Relaxed point defects in SnSi5 (C2/m)

Each is one defect in a periodic cell, named by the atoms that it adds and removes. Nearby atoms may have rearranged, and its site needn't be the most stable one. Unless it was free, the lattice is the bulk crystal's, which may come from another functional.

One Sn vacancy (Si80Sn15, charge -2), loosely relaxed in r2SCAN+rVV10:
95
Lattice="7.6776 -7.9176 0.0007 7.6776 7.9176 0.0007 -1.9179 0 17.7281" pbc="T T T"
Sn 2.749 0.01 1.187
Sn 10.979 0.002 1.247
Sn 7.224 -4.343 1.32
Sn 4.394 -3.95 1.3
Sn 8.163 0 1.294
Sn 4.392 3.952 1.301
Sn 7.223 4.341 1.321
Si 3.828 -1.862 2.719
Si 3.833 1.869 2.724
Si 7.675 -6.574 2.828
Si 7.687 -2.126 2.767
Si 11.503 -1.968 2.81
Si 11.505 1.971 2.81
Si 7.687 2.126 2.769
Si 7.667 6.57 2.831
Si 1.92 -1.944 4.128
Si 5.746 -1.942 4.107
Si 1.923 1.943 4.129
Si 5.75 1.944 4.11
Si 5.761 -6.046 4.169
Si 9.582 -2.043 4.158
Si 9.583 2.043 4.158
Si 5.755 6.044 4.171
Si 5.755 -3.972 5.403
Si 9.585 0 5.44
Si 5.754 3.972 5.407
Si 9.554 -4.003 5.486
Si 1.98 -0.001 5.507
Si 5.796 -0.001 5.489
Si 9.554 4.004 5.486
Si 13.39 0 5.6
Si 3.84 -3.951 6.804
Si 7.639 -3.964 6.845
Si 3.838 3.95 6.806
Si 7.64 3.966 6.846
Si 0.025 0 6.857
Si 3.881 0 6.878
Si 7.7 0 6.851
Si 11.454 0 6.897
Si 7.676 -5.944 8.18
Si 3.859 -1.997 8.172
Si 7.676 -1.98 8.172
Si 11.495 -2.007 8.175
Si 3.858 1.997 8.174
Si 7.676 1.981 8.172
Si 11.494 2.008 8.176
Si 7.676 5.945 8.182
Si 5.749 -5.939 9.54
Si 1.929 -1.992 9.539
Si 1.928 1.991 9.54
Si 5.749 5.94 9.541
Si 5.765 -1.982 9.553
Si 9.587 -1.996 9.554
Si 5.765 1.983 9.553
Si 9.585 1.996 9.555
Si 5.788 -3.962 10.876
Si 9.58 -3.961 10.891
Si 1.949 0 10.85
Si 5.74 0 10.873
Si 9.613 -0.001 10.865
Si 13.41 0.001 10.866
Si 5.788 3.962 10.876
Si 9.58 3.962 10.891
Si 3.851 -3.966 12.206
Si 0.01 0 12.176
Si 7.674 0 12.203
Si 3.851 3.966 12.206
Si 7.681 -3.959 12.302
Si 3.842 0 12.278
Si 11.511 0 12.28
Si 7.68 3.96 12.302
Si 7.676 -5.998 13.564
Si 3.842 -2.032 13.565
Si 11.534 -2.022 13.577
Si 7.685 -1.922 13.59
Si 7.686 1.922 13.589
Si 3.842 2.033 13.565
Si 11.534 2.022 13.577
Si 7.675 5.999 13.565
Si 5.768 -6.048 14.935
Si 1.924 -1.955 14.916
Si 5.751 -1.983 14.939
Si 9.617 -1.947 14.939
Si 9.618 1.947 14.937
Si 1.925 1.955 14.914
Si 5.751 1.985 14.939
Si 5.766 6.048 14.936
Sn 6.268 -4.017 16.411
Sn 9.097 -3.955 16.425
Sn 5.194 0.002 16.446
Sn 6.267 4.017 16.412
Sn 9.097 3.956 16.425
Sn 2.375 0 16.513
Sn 10.325 0 16.462
Sn 13.223 0 16.765

One Si vacancy (Si79Sn16, charge -2), loosely relaxed in r2SCAN+rVV10:
95
Lattice="7.6776 -7.9176 0.0007 7.6776 7.9176 0.0007 -1.9179 0 17.7281" pbc="T T T"
Sn 4.34 -3.945 1.263
Sn 11.039 -0.06 1.262
Sn 3.319 -0.043 1.271
Sn 0.492 0.095 1.27
Sn 7.232 3.804 1.27
Sn 4.403 3.955 1.272
Sn 7.121 -3.409 1.53
Sn 8.26 -0.653 1.598
Si 7.715 -5.722 2.774
Si 3.876 -1.996 2.846
Si 11.539 -2.002 2.845
Si 7.685 1.704 2.78
Si 3.86 1.956 2.773
Si 11.54 1.953 2.756
Si 7.703 5.91 2.756
Si 5.965 -2.046 3.997
Si 9.457 -1.95 4.012
Si 5.788 -5.981 4.121
Si 1.931 -2.032 4.128
Si 5.775 1.857 4.146
Si 9.614 1.982 4.121
Si 1.945 2.057 4.144
Si 5.799 5.945 4.133
Si 5.752 -3.963 5.412
Si 9.583 -3.881 5.443
Si 5.811 -0.126 5.439
Si 1.948 -0.002 5.412
Si 9.658 -0.031 5.422
Si 5.786 3.914 5.412
Si 13.49 -0.019 5.479
Si 9.588 3.936 5.479
Si 3.858 -3.987 6.808
Si 7.668 -3.978 6.812
Si 0.055 -0.013 6.82
Si 3.875 -0.038 6.795
Si 7.729 -0.024 6.799
Si 11.548 -0.014 6.825
Si 7.672 3.928 6.834
Si 3.853 3.955 6.78
Si 7.703 -5.956 8.143
Si 3.852 -2.011 8.135
Si 7.699 -1.993 8.137
Si 11.551 -2.006 8.135
Si 7.699 1.938 8.142
Si 3.861 1.968 8.108
Si 11.539 1.967 8.146
Si 7.7 5.924 8.143
Si 5.781 -5.957 9.513
Si 1.94 -2.007 9.513
Si 5.776 -1.992 9.507
Si 9.624 -2.011 9.503
Si 1.95 1.964 9.501
Si 5.772 1.957 9.499
Si 9.618 1.958 9.512
Si 5.781 5.926 9.514
Si 5.807 -3.975 10.833
Si 9.607 -3.982 10.84
Si 1.959 -0.018 10.829
Si 5.747 -0.015 10.836
Si 9.637 -0.028 10.826
Si 13.433 -0.016 10.843
Si 5.803 3.938 10.83
Si 9.599 3.935 10.839
Si 3.864 -3.972 12.157
Si 0.019 -0.011 12.162
Si 7.696 -0.026 12.151
Si 11.529 -0.024 12.248
Si 3.868 3.933 12.166
Si 7.7 3.942 12.249
Si 7.706 -3.979 12.252
Si 3.85 -0.017 12.254
Si 11.528 -2.057 13.533
Si 3.87 -2.047 13.535
Si 7.685 -1.949 13.533
Si 7.692 1.903 13.522
Si 11.54 2.014 13.523
Si 7.706 5.979 13.531
Si 7.702 -6.005 13.55
Si 3.857 2.009 13.553
Si 5.771 -5.922 14.891
Si 1.951 -1.973 14.891
Si 5.777 -1.992 14.899
Si 9.604 -2.016 14.892
Si 5.784 1.916 14.897
Si 1.939 1.962 14.924
Si 9.616 1.961 14.871
Si 5.778 5.921 14.877
Sn 9.008 -3.976 16.436
Sn 2.556 -0.016 16.435
Sn 10.133 -0.022 16.394
Sn 12.946 -0.005 16.387
Sn 6.291 3.926 16.38
Sn 9.104 3.948 16.39
Sn 6.159 -3.965 16.513
Sn 5.409 -0.034 16.541

One Si vacancy (Si79Sn16, charge -4), loosely relaxed in r2SCAN+rVV10:
95
Lattice="7.6776 -7.9176 0.0007 7.6776 7.9176 0.0007 -1.9179 0 17.7281" pbc="T T T"
Sn 0.601 0.001 1.314
Sn 10.924 -0.004 1.32
Sn 4.344 -3.93 1.36
Sn 7.157 -3.925 1.357
Sn 3.426 -0.002 1.429
Sn 8.099 -0.001 1.421
Sn 4.35 3.92 1.359
Sn 7.163 3.928 1.357
Si 7.705 -5.943 2.84
Si 11.494 -1.977 2.844
Si 11.496 1.968 2.844
Si 7.702 5.946 2.84
Si 3.951 -1.983 2.984
Si 7.565 -1.978 2.978
Si 3.955 1.976 2.983
Si 7.571 1.98 2.976
Si 5.763 -6.009 4.175
Si 1.944 -2.01 4.217
Si 9.571 -2.01 4.216
Si 1.947 2.01 4.217
Si 9.574 2.008 4.218
Si 5.76 6.008 4.176
Si 5.758 -1.742 4.534
Si 5.766 1.743 4.529
Si 5.765 -3.954 5.423
Si 5.765 3.953 5.423
Si 2.078 0 5.541
Si 9.443 -0.001 5.545
Si 9.599 -3.958 5.56
Si 13.435 0 5.553
Si 9.598 3.958 5.559
Si 4.339 -0.006 6.514
Si 7.18 0 6.499
Si 0.073 -0.002 6.824
Si 11.448 0 6.839
Si 3.882 -3.971 6.858
Si 7.642 -3.968 6.87
Si 3.883 3.967 6.859
Si 7.641 3.966 6.87
Si 3.894 -1.917 8.046
Si 7.633 -1.897 8.039
Si 3.89 1.911 8.043
Si 7.634 1.894 8.039
Si 7.692 -5.965 8.164
Si 11.511 -1.971 8.163
Si 11.509 1.969 8.165
Si 7.693 5.962 8.164
Si 5.761 -5.951 9.526
Si 1.979 -1.976 9.469
Si 5.763 -1.983 9.485
Si 9.544 -1.977 9.468
Si 1.977 1.975 9.47
Si 5.762 1.982 9.482
Si 9.543 1.975 9.469
Si 5.761 5.948 9.526
Si 5.782 -3.95 10.832
Si 9.577 -3.96 10.811
Si 1.961 0 10.811
Si 5.737 0.001 10.816
Si 9.6 -0.001 10.811
Si 5.782 3.948 10.832
Si 9.577 3.96 10.811
Si 13.419 -0.001 10.861
Si 3.834 -3.959 12.157
Si 7.686 -3.963 12.246
Si 0.022 0.001 12.157
Si 3.846 0 12.248
Si 7.67 -0.001 12.156
Si 11.5 0 12.242
Si 3.834 3.958 12.157
Si 7.686 3.963 12.246
Si 7.689 -5.994 13.543
Si 3.839 -2.029 13.547
Si 11.51 -2.031 13.537
Si 7.674 -1.925 13.541
Si 7.675 1.925 13.539
Si 3.838 2.028 13.548
Si 11.51 2.031 13.538
Si 7.688 5.996 13.543
Si 5.759 -5.937 14.895
Si 1.921 -1.972 14.919
Si 5.759 -1.979 14.914
Si 9.593 -1.978 14.906
Si 1.92 1.975 14.919
Si 5.76 1.981 14.914
Si 9.592 1.98 14.905
Si 5.758 5.94 14.893
Sn 12.938 0.002 16.448
Sn 6.263 -3.962 16.453
Sn 9.095 -3.956 16.455
Sn 2.434 0 16.48
Sn 5.258 0.002 16.472
Sn 10.104 0.001 16.454
Sn 6.262 3.965 16.451
Sn 9.093 3.959 16.454

One Si vacancy (Si79Sn16, charge -3, atomic moments summing to 0.4 μB), loosely relaxed in r2SCAN+rVV10:
95
Lattice="7.6776 -7.9176 0.0007 7.6776 7.9176 0.0007 -1.9179 0 17.7281" pbc="T T T"
Sn 0.602 0.003 1.304
Sn 10.948 0.007 1.304
Sn 4.357 -3.887 1.386
Sn 7.163 -3.91 1.364
Sn 3.424 0.004 1.426
Sn 8.128 0 1.403
Sn 4.369 3.904 1.37
Sn 7.173 3.923 1.355
Si 7.705 -5.937 2.825
Si 11.518 -1.975 2.817
Si 11.515 1.984 2.825
Si 7.708 5.945 2.824
Si 7.596 -1.961 2.976
Si 3.976 -1.936 3.027
Si 3.97 1.959 3.005
Si 7.596 1.972 2.964
Si 5.769 -5.989 4.169
Si 1.938 -2.014 4.207
Si 9.608 -2.022 4.191
Si 1.94 2.015 4.203
Si 9.601 2.019 4.194
Si 5.767 6.008 4.164
Si 5.809 1.739 4.543
Si 5.818 -1.709 4.581
Si 5.77 -3.945 5.444
Si 5.767 3.963 5.426
Si 1.98 -0.001 5.512
Si 9.527 -0.004 5.489
Si 13.429 0.007 5.542
Si 9.6 -3.96 5.553
Si 9.6 3.957 5.553
Si 7.305 -0.025 6.424
Si 4.144 -0.015 6.539
Si 0.032 -0.004 6.845
Si 11.468 -0.003 6.848
Si 3.875 -3.966 6.861
Si 7.651 -3.973 6.874
Si 3.879 3.958 6.854
Si 7.644 3.961 6.865
Si 7.626 -1.895 8.03
Si 7.614 1.874 8.014
Si 3.864 -1.918 8.067
Si 3.87 1.905 8.056
Si 7.681 -5.963 8.176
Si 11.51 -1.982 8.168
Si 11.506 1.972 8.169
Si 7.679 5.949 8.174
Si 5.753 -5.949 9.536
Si 1.955 -1.979 9.487
Si 5.757 -1.971 9.48
Si 9.54 -1.969 9.466
Si 1.961 1.968 9.482
Si 5.756 1.962 9.475
Si 9.531 1.958 9.457
Si 5.753 5.944 9.537
Si 9.569 -3.956 10.807
Si 5.776 -3.945 10.829
Si 1.951 -0.003 10.828
Si 5.737 -0.003 10.828
Si 9.597 -0.002 10.817
Si 5.777 3.938 10.826
Si 9.563 3.945 10.806
Si 13.412 -0.001 10.87
Si 3.826 -3.962 12.151
Si 7.68 -3.961 12.243
Si 0.012 0 12.17
Si 7.672 -0.003 12.169
Si 3.828 3.955 12.152
Si 7.678 3.956 12.245
Si 3.842 -0.003 12.255
Si 11.494 -0.001 12.251
Si 7.683 -5.988 13.547
Si 3.832 -2.035 13.546
Si 11.509 -2.038 13.538
Si 7.676 -1.931 13.546
Si 7.678 1.927 13.548
Si 3.833 2.029 13.548
Si 11.509 2.036 13.542
Si 7.683 5.987 13.544
Si 5.755 -5.93 14.902
Si 1.917 -1.976 14.92
Si 5.756 -1.984 14.911
Si 9.596 -1.988 14.912
Si 1.917 1.977 14.92
Si 5.757 1.981 14.912
Si 9.597 1.991 14.916
Si 5.755 5.933 14.895
Sn 10.113 0 16.44
Sn 12.943 0 16.439
Sn 6.265 -3.956 16.462
Sn 9.094 -3.964 16.47
Sn 2.433 0 16.476
Sn 5.255 -0.001 16.464
Sn 6.264 3.959 16.453
Sn 9.092 3.97 16.475

One interstitial Sn atom (Si80Sn17, charge +2), relaxed in r2SCAN+rVV10:
97
Lattice="7.6776 -7.9176 0.0007 7.6776 7.9176 0.0007 -1.9179 0 17.7281" pbc="T T T"
Sn 4.347 -4.071 1.291
Sn 7.158 -4.032 1.314
Sn 8.184 -0.093 1.345
Sn 10.987 -0.086 1.35
Sn 7.137 3.846 1.291
Sn 4.327 3.892 1.314
Sn 0.422 -0.209 1.421
Sn 3.389 -0.202 1.423
Si 7.663 -6.033 2.838
Si 3.829 1.891 2.838
Si 7.667 1.896 2.84
Si 11.502 1.901 2.844
Si 3.848 -2.174 2.921
Si 7.667 -2.07 2.855
Si 11.506 -2.064 2.858
Si 7.644 5.74 2.923
Si 5.74 -6.035 4.197
Si 1.907 -2.113 4.237
Si 9.586 -2.084 4.204
Si 5.771 -1.985 4.229
Si 5.752 1.882 4.195
Si 1.906 1.97 4.187
Si 9.583 1.99 4.195
Si 5.721 5.93 4.233
Si 5.76 -4.009 5.491
Si 1.908 -0.053 5.475
Si 9.587 -0.041 5.469
Si 5.739 3.905 5.493
Si 9.581 -4.009 5.558
Si 5.741 -0.039 5.565
Si 13.422 -0.039 5.566
Si 9.581 3.893 5.597
Si 3.855 -3.997 6.886
Si 7.651 -3.997 6.893
Si 0.008 -0.039 6.876
Si 3.803 -0.036 6.888
Si 7.688 -0.031 6.872
Si 11.48 -0.028 6.886
Si 3.838 3.917 6.88
Si 7.635 3.918 6.903
Si 7.667 -5.976 8.191
Si 3.823 -2.016 8.2
Si 7.664 -1.998 8.195
Si 11.502 -2.014 8.194
Si 7.662 1.938 8.201
Si 3.817 1.956 8.198
Si 11.508 1.959 8.201
Si 7.659 5.913 8.203
Si 5.751 -5.952 9.555
Si 1.901 -1.995 9.564
Si 5.743 -1.979 9.559
Si 9.583 -1.992 9.558
Si 1.897 1.98 9.555
Si 5.739 1.964 9.554
Si 9.584 1.983 9.554
Si 5.739 5.938 9.566
Si 5.766 -3.964 10.867
Si 9.558 -3.962 10.878
Si 1.912 0.008 10.861
Si 5.712 0.003 10.872
Si 9.609 0.006 10.856
Si 13.408 0.009 10.878
Si 5.765 3.95 10.869
Si 9.558 3.951 10.882
Si 3.828 -3.957 12.19
Si -0.014 0.017 12.202
Si 7.664 0.032 12.163
Si 3.821 3.962 12.188
Si 7.659 -3.941 12.282
Si 3.804 0.013 12.263
Si 11.508 0.014 12.265
Si 7.659 3.973 12.284
Si 3.792 -2.009 13.523
Si 11.53 -2.01 13.525
Si 7.664 -1.884 13.517
Si 7.66 -5.965 13.577
Si 7.659 1.943 13.554
Si 3.835 2.037 13.556
Si 11.48 2.037 13.56
Si 7.663 6.015 13.557
Si 5.716 -1.837 14.823
Si 9.607 -1.841 14.831
Si 5.724 -5.857 14.932
Si 1.902 -1.942 14.904
Si 5.748 2.047 14.915
Si 9.566 2.047 14.917
Si 1.914 2.061 14.934
Si 5.744 5.978 14.901
Sn 6.194 -3.751 16.394
Sn 9.117 -3.751 16.4
Sn 6.257 4.016 16.44
Sn 9.061 4.017 16.443
Sn 2.497 -0.008 16.455
Sn 12.824 -0.009 16.456
Sn 5.314 0.081 16.461
Sn 10.01 0.081 16.462
Sn -0.022 1.657 17.295

One interstitial Sn atom (Si80Sn17, charge -2), relaxed in r2SCAN+rVV10:
97
Lattice="7.6776 -7.9176 0.0007 7.6776 7.9176 0.0007 -1.9179 0 17.7281" pbc="T T T"
Sn 4.382 -3.796 1.303
Sn 7.222 -3.815 1.285
Sn 0.514 0.126 1.321
Sn 3.341 0.147 1.304
Sn 4.311 4.139 1.286
Sn 7.157 4.099 1.299
Sn 8.146 0.275 1.405
Sn 11.127 0.288 1.422
Si 3.849 -1.829 2.849
Si 3.846 2.135 2.838
Si 7.686 -5.797 2.851
Si 7.691 -1.814 2.865
Si 11.553 -1.784 2.908
Si 7.704 6.053 2.852
Si 7.654 2.211 2.966
Si 11.553 2.233 2.97
Si 5.807 -5.908 4.248
Si 1.941 -1.972 4.208
Si 5.761 -1.86 4.215
Si 9.614 -1.946 4.207
Si 5.726 2.016 4.245
Si 1.931 2.092 4.198
Si 5.804 6.044 4.238
Si 9.601 2.126 4.266
Si 5.8 -3.89 5.495
Si 9.611 -3.902 5.548
Si 1.941 0.047 5.471
Si 9.611 0.062 5.481
Si 5.763 4.021 5.509
Si 13.456 0.05 5.58
Si 5.764 0.054 5.569
Si 9.612 4.037 5.602
Si 3.895 -3.92 6.891
Si 7.693 -3.923 6.898
Si 0.05 0.034 6.885
Si 3.83 0.026 6.895
Si 7.717 0.043 6.881
Si 11.505 0.031 6.892
Si 3.862 3.999 6.891
Si 7.666 3.998 6.91
Si 7.703 -5.912 8.182
Si 3.866 -1.962 8.187
Si 7.7 -1.952 8.18
Si 11.518 -1.962 8.185
Si 3.854 2.01 8.184
Si 7.699 1.995 8.186
Si 11.533 2.005 8.185
Si 7.69 5.972 8.191
Si 5.777 -5.968 9.542
Si 1.94 -2.008 9.542
Si 5.785 -2.002 9.544
Si 5.781 1.944 9.545
Si 5.761 5.918 9.541
Si 9.604 -2.001 9.552
Si 1.938 1.966 9.551
Si 9.612 1.956 9.555
Si 5.798 -3.997 10.833
Si 1.967 -0.036 10.826
Si 5.77 -0.046 10.839
Si 9.62 -0.032 10.837
Si 13.416 -0.043 10.837
Si 5.802 3.928 10.829
Si 9.59 -3.995 10.854
Si 9.585 3.93 10.851
Si 0.018 -0.075 12.131
Si 3.857 -4.01 12.159
Si 7.688 -4.022 12.247
Si 3.872 -0.064 12.225
Si 7.699 -0.056 12.182
Si 11.516 -0.062 12.238
Si 3.872 3.905 12.154
Si 7.689 3.912 12.257
Si 7.687 -6.082 13.47
Si 3.847 -2.088 13.501
Si 11.571 -2.097 13.501
Si 7.699 -2.013 13.52
Si 3.897 1.946 13.477
Si 7.692 1.868 13.53
Si 11.496 1.95 13.497
Si 7.702 5.931 13.52
Si 1.968 1.712 14.747
Si 5.745 -6.145 14.793
Si 9.638 -2.18 14.831
Si 5.773 -2.144 14.849
Si 1.94 -2.118 14.874
Si 5.773 1.849 14.886
Si 9.609 1.816 14.886
Si 5.795 5.811 14.88
Sn 9.212 -4.267 16.313
Sn 6.249 -4.204 16.335
Sn 2.473 -0.161 16.427
Sn 10.09 -0.179 16.436
Sn 5.318 -0.144 16.446
Sn 12.934 -0.144 16.432
Sn 6.294 3.831 16.419
Sn 9.12 3.816 16.417
Sn 7.762 -1.952 17.712

One interstitial Sn atom (Si80Sn17, charge -1, atomic moments summing to 0.4 μB), relaxed in r2SCAN+rVV10:
97
Lattice="7.6776 -7.9176 0.0007 7.6776 7.9176 0.0007 -1.9179 0 17.7281" pbc="T T T"
Sn 4.371 -3.795 1.294
Sn 7.205 -3.828 1.288
Sn 0.517 0.123 1.321
Sn 3.336 0.144 1.308
Sn 4.335 4.117 1.287
Sn 7.172 4.1 1.291
Sn 8.137 0.272 1.399
Sn 11.115 0.28 1.408
Si 7.687 -5.805 2.846
Si 3.85 -1.831 2.842
Si 3.849 2.124 2.837
Si 7.705 6.051 2.843
Si 7.69 -1.823 2.853
Si 11.549 -1.796 2.885
Si 11.554 2.226 2.948
Si 7.656 2.214 2.952
Si 5.804 -5.911 4.233
Si 1.941 -1.971 4.195
Si 5.764 -1.862 4.202
Si 9.613 -1.949 4.192
Si 5.731 2.013 4.234
Si 1.933 2.089 4.189
Si 9.605 2.123 4.248
Si 5.8 6.043 4.218
Si 5.795 -3.894 5.485
Si 9.61 -3.903 5.54
Si 1.942 0.049 5.464
Si 9.615 0.06 5.473
Si 5.767 4.02 5.498
Si 5.764 0.054 5.56
Si 13.456 0.051 5.566
Si 9.61 4.034 5.589
Si 3.891 -3.921 6.882
Si 7.688 -3.921 6.885
Si 0.051 0.034 6.876
Si 3.83 0.027 6.886
Si 7.719 0.039 6.87
Si 11.509 0.032 6.882
Si 3.866 3.998 6.878
Si 7.667 3.998 6.9
Si 7.702 -5.914 8.184
Si 3.865 -1.963 8.189
Si 7.701 -1.954 8.179
Si 11.52 -1.961 8.186
Si 3.855 2.006 8.184
Si 7.698 1.997 8.186
Si 11.534 2.004 8.186
Si 7.691 5.97 8.192
Si 5.776 -5.967 9.542
Si 1.939 -2.008 9.541
Si 5.786 -2.002 9.543
Si 5.779 1.949 9.545
Si 1.94 1.965 9.548
Si 5.764 5.92 9.54
Si 9.606 -2.001 9.552
Si 9.613 1.958 9.551
Si 5.798 -3.996 10.845
Si 1.967 -0.036 10.835
Si 9.625 -0.034 10.85
Si 13.417 -0.04 10.848
Si 5.805 3.928 10.84
Si 9.591 -3.992 10.864
Si 5.768 -0.043 10.85
Si 9.585 3.93 10.859
Si 0.02 -0.075 12.142
Si 3.858 -4.01 12.17
Si 3.87 -0.064 12.234
Si 7.701 -0.056 12.191
Si 11.52 -0.06 12.249
Si 3.873 3.904 12.166
Si 7.689 -4.019 12.256
Si 7.691 3.909 12.265
Si 7.69 -6.08 13.484
Si 3.849 -2.086 13.519
Si 11.565 -2.096 13.52
Si 7.7 -2.01 13.538
Si 3.895 1.946 13.491
Si 7.693 1.869 13.54
Si 11.502 1.954 13.508
Si 7.701 5.93 13.533
Si 5.749 -6.15 14.804
Si 1.968 1.719 14.764
Si 9.635 -2.161 14.854
Si 1.938 -2.11 14.884
Si 5.774 -2.138 14.865
Si 9.612 1.832 14.889
Si 5.773 1.855 14.889
Si 5.793 5.811 14.889
Sn 9.208 -4.256 16.323
Sn 6.24 -4.207 16.341
Sn 2.459 -0.156 16.436
Sn 10.108 -0.154 16.435
Sn 5.297 -0.13 16.445
Sn 12.945 -0.146 16.44
Sn 6.296 3.832 16.418
Sn 9.115 3.824 16.415
Sn 7.75 -1.96 17.714

One interstitial Si atom (Si81Sn16, charge -2), loosely relaxed in r2SCAN+rVV10:
97
Lattice="7.6776 -7.9176 0.0007 7.6776 7.9176 0.0007 -1.9179 0 17.7281" pbc="T T T"
Sn 0.565 -0.011 1.216
Sn 4.359 -3.985 1.321
Sn 7.178 -4.008 1.334
Sn 3.378 -0.011 1.271
Sn 8.124 -0.009 1.27
Sn 10.933 -0.009 1.262
Sn 4.358 3.971 1.323
Sn 7.178 3.989 1.338
Si 3.834 -1.978 2.835
Si 7.68 -1.986 2.833
Si 13.564 -0.004 2.827
Si 3.831 1.962 2.829
Si 7.679 1.965 2.837
Si 7.651 -5.989 2.913
Si 11.546 -1.955 2.874
Si 11.542 1.94 2.867
Si 7.654 5.969 2.913
Si 1.924 -2.019 4.213
Si 9.602 -2.021 4.197
Si 5.757 -1.876 4.175
Si 5.752 1.862 4.174
Si 1.922 2.003 4.212
Si 9.602 2.004 4.196
Si 5.741 -5.82 4.333
Si 5.745 5.808 4.336
Si 13.44 -0.005 5.444
Si 9.59 -3.962 5.533
Si 5.743 -3.797 5.502
Si 1.937 -0.007 5.482
Si 5.759 -0.006 5.542
Si 9.608 -0.008 5.471
Si 5.745 3.784 5.502
Si 9.593 3.947 5.531
Si -0.004 -0.007 6.816
Si 11.537 -0.005 6.837
Si 3.842 -3.936 6.878
Si 7.66 -3.938 6.872
Si 3.831 -0.005 6.884
Si 7.702 -0.005 6.861
Si 3.842 3.927 6.876
Si 7.662 3.924 6.871
Si 7.661 -5.944 8.132
Si 11.526 -1.991 8.142
Si 11.527 1.982 8.142
Si 7.659 5.93 8.131
Si 3.827 -1.976 8.189
Si 7.684 -1.969 8.178
Si 3.828 1.966 8.188
Si 7.686 1.958 8.179
Si 5.756 -5.947 9.516
Si 1.893 -1.978 9.522
Si 5.758 -1.977 9.534
Si 9.612 -1.98 9.52
Si 1.894 1.97 9.52
Si 5.759 1.965 9.535
Si 9.613 1.971 9.52
Si 5.755 5.936 9.516
Si 5.777 -3.967 10.827
Si 9.568 -3.962 10.822
Si 1.918 -0.004 10.837
Si 9.627 -0.004 10.838
Si 13.41 -0.005 10.832
Si 5.777 3.955 10.828
Si 9.567 3.954 10.822
Si 5.731 -0.005 10.851
Si 3.833 -3.958 12.146
Si 3.833 3.951 12.147
Si 7.677 -3.955 12.234
Si -0.008 -0.003 12.17
Si 3.825 -0.004 12.247
Si 7.681 -0.004 12.166
Si 7.677 3.948 12.234
Si 11.519 -0.003 12.251
Si 7.679 -5.977 13.513
Si 3.834 -2.035 13.522
Si 11.512 -2.043 13.514
Si 7.678 -1.937 13.523
Si 7.678 1.931 13.523
Si 3.833 2.029 13.523
Si 11.51 2.037 13.514
Si 7.678 5.971 13.512
Si 5.76 -5.913 14.848
Si 5.76 5.912 14.847
Si 1.913 -1.991 14.872
Si 5.756 -1.99 14.87
Si 9.597 -1.983 14.871
Si 1.913 1.988 14.871
Si 5.756 1.986 14.873
Si 9.596 1.981 14.869
Sn 12.94 0.001 16.337
Sn 6.265 -3.963 16.421
Sn 9.087 -3.954 16.42
Sn 2.426 -0.002 16.377
Sn 5.24 -0.002 16.383
Sn 10.125 0 16.392
Sn 6.268 3.961 16.421
Sn 9.09 3.953 16.421

One interstitial Si atom (Si81Sn16, charge +1, atomic moments summing to 0.3 μB), loosely relaxed in r2SCAN+rVV10:
97
Lattice="7.6776 -7.9176 0.0007 7.6776 7.9176 0.0007 -1.9179 0 17.7281" pbc="T T T"
Sn 0.628 -0.001 1.226
Sn 10.878 0.001 1.211
Sn 4.355 -3.964 1.291
Sn 7.165 -3.963 1.292
Sn 3.428 0 1.287
Sn 8.078 0.001 1.29
Sn 4.354 3.965 1.291
Sn 7.163 3.964 1.292
Si 13.386 -0.001 2.674
Si 7.685 -5.947 2.822
Si 3.842 -1.988 2.829
Si 7.678 -1.99 2.83
Si 11.511 -1.97 2.827
Si 3.842 1.99 2.828
Si 7.679 1.991 2.831
Si 11.51 1.971 2.826
Si 7.684 5.948 2.822
Si 5.762 -5.9 4.245
Si 1.923 -2.021 4.19
Si 9.596 -2.019 4.193
Si 5.76 -1.897 4.183
Si 5.759 1.9 4.182
Si 1.923 2.024 4.19
Si 9.595 2.022 4.194
Si 5.761 5.903 4.247
Si 9.598 -3.957 5.543
Si 5.766 -3.856 5.49
Si 1.928 0.001 5.466
Si 5.757 0.002 5.545
Si 9.598 0.002 5.47
Si 13.432 0.002 5.51
Si 5.767 3.858 5.491
Si 9.598 3.96 5.543
Si 0.014 0.001 6.844
Si 3.855 -3.942 6.867
Si 7.67 -3.943 6.882
Si 3.824 0.002 6.875
Si 7.695 0.001 6.863
Si 11.506 0.002 6.861
Si 3.855 3.946 6.866
Si 7.67 3.944 6.883
Si 7.674 -5.941 8.169
Si 3.835 -1.979 8.189
Si 7.684 -1.963 8.191
Si 11.524 -1.99 8.169
Si 3.836 1.982 8.189
Si 7.685 1.965 8.191
Si 11.524 1.994 8.17
Si 7.672 5.943 8.17
Si 5.76 -5.941 9.538
Si 1.912 -1.979 9.542
Si 5.758 -1.969 9.546
Si 9.607 -1.98 9.544
Si 1.912 1.983 9.542
Si 5.759 1.972 9.546
Si 9.606 1.984 9.544
Si 5.758 5.945 9.539
Si 5.78 -3.957 10.851
Si 9.575 -3.958 10.861
Si 1.934 0.002 10.858
Si 5.736 0.002 10.869
Si 9.628 0.002 10.859
Si 13.415 0.002 10.861
Si 5.78 3.96 10.851
Si 9.575 3.961 10.861
Si 3.841 -3.954 12.172
Si -0.002 0.002 12.181
Si 7.682 0.002 12.177
Si 3.841 3.958 12.172
Si 7.675 -3.956 12.263
Si 3.834 0.002 12.27
Si 11.52 0.001 12.272
Si 7.675 3.96 12.263
Si 7.676 -5.986 13.543
Si 3.839 -2.032 13.545
Si 11.519 -2.036 13.542
Si 7.678 -1.927 13.54
Si 7.678 1.931 13.54
Si 3.838 2.037 13.546
Si 11.518 2.039 13.542
Si 7.676 5.991 13.544
Si 5.759 -5.929 14.896
Si 1.918 -1.983 14.896
Si 5.76 -1.983 14.894
Si 9.597 -1.984 14.889
Si 1.917 1.987 14.896
Si 5.76 1.989 14.895
Si 9.596 1.989 14.889
Si 5.759 5.934 14.896
Sn 6.277 -3.957 16.423
Sn 9.085 -3.952 16.422
Sn 2.437 0.002 16.401
Sn 5.25 0.003 16.399
Sn 10.117 0.002 16.392
Sn 12.924 0.003 16.403
Sn 6.277 3.962 16.424
Sn 9.085 3.958 16.423
